Relaxed surfaces of Hg8TiZn3Te12 (P1)

Miller indices refer to the conventional cell with roughly a = 7.8 Å, b = 10.1 Å, c = 10.1 Å, alpha = 95.6°, beta = 97.6°, gamma = 82.4°. A slab's termination, or an adsorbate's site, needn't be the most stable one. Unless it was free, the lattice is the bulk crystal's, which may come from another functional.

A (01-1) slab (32 Hg, 48 Te, 4 Ti and 12 Zn atoms), relaxed in r2SCAN+rVV10 with the first 48 atoms held:
96
Lattice="13.5911 0 0 0.0011 15.6457 0 0 0 26.9229" pbc="T T F"
Te 5.804 0.035 11.094
Te 5.805 7.858 11.094
Te 10.083 0.041 11.248
Te 12.595 3.942 11.201
Te 10.084 7.864 11.248
Te 12.595 11.765 11.201
Te 7.959 3.787 11.271
Te 3.253 3.965 11.274
Te 1.14 7.695 11.274
Te 7.959 11.61 11.271
Te 3.253 11.788 11.274
Te 1.14 15.518 11.274
Hg 3.458 1.262 12.085
Zn 7.923 1.277 12.089
Hg 5.654 5.21 12.083
Hg 3.459 9.085 12.085
Zn 7.924 9.1 12.089
Hg 5.655 13.033 12.083
Hg 12.448 1.285 12.178
Zn 1.105 5.213 12.174
Hg 10.241 5.198 12.171
Hg 12.448 9.108 12.178
Zn 1.106 13.036 12.174
Hg 10.242 13.021 12.171
Te 7.867 1.292 14.745
Te 7.868 9.114 14.745
Te 1.004 5.232 14.82
Te 1.005 13.055 14.82
Te 3.468 1.333 14.92
Te 5.649 5.16 14.921
Te 3.469 9.155 14.92
Te 5.649 12.983 14.921
Te 12.43 1.163 14.994
Te 10.346 5.253 14.987
Te 12.43 8.985 14.994
Te 10.346 13.076 14.987
Hg 1.113 2.593 15.84
Ti 5.709 2.588 15.839
Hg 10.134 2.573 15.848
Hg 3.318 6.486 15.823
Hg 7.965 6.497 15.843
Zn 12.51 6.495 15.843
Hg 1.114 10.416 15.84
Ti 5.71 10.411 15.839
Hg 10.135 10.396 15.848
Hg 3.318 14.309 15.823
Hg 7.966 14.32 15.843
Zn 12.51 14.318 15.843
Te 3.607 6.609 7.331
Te 7.76 6.586 7.3
Te 3.608 14.432 7.331
Te 7.76 14.409 7.3
Te 5.659 2.409 7.385
Te 5.659 10.232 7.385
Te 1.045 2.682 7.713
Te 12.476 6.367 7.662
Te 1.046 10.505 7.713
Te 12.477 14.19 7.662
Te 10.32 2.698 7.768
Te 10.321 10.521 7.768
Hg 7.697 4.021 8.337
Hg 10.03 7.709 8.33
Hg 7.698 11.844 8.337
Hg 10.031 15.532 8.33
Hg 3.638 4.034 8.355
Hg 1.334 7.72 8.372
Zn 5.696 7.813 8.402
Hg 3.638 11.857 8.355
Hg 1.335 15.543 8.372
Zn 5.696 15.636 8.402
Ti 12.49 3.892 8.465
Ti 12.49 11.715 8.465
Te 5.854 2.363 18.348
Te 5.854 10.186 18.348
Zn 7.848 4.033 18.538
Te 12.743 6.493 18.506
Zn 7.848 11.855 18.538
Te 12.744 14.316 18.506
Te 3.398 6.395 18.599
Te 3.398 14.217 18.599
Zn 1.465 0.153 18.675
Te 9.957 2.504 18.737
Te 1.474 2.707 18.688
Hg 12.485 3.53 18.708
Te 7.507 6.566 18.701
Hg 10.133 7.141 18.691
Zn 1.465 7.976 18.675
Te 9.957 10.326 18.737
Te 1.475 10.529 18.688
Hg 12.485 11.353 18.708
Te 7.508 14.389 18.701
Hg 10.133 14.964 18.691
Hg 5.034 4.485 21.038
Hg 5.034 12.308 21.038
Hg 3.884 1.34 21.14
Hg 3.885 9.163 21.14
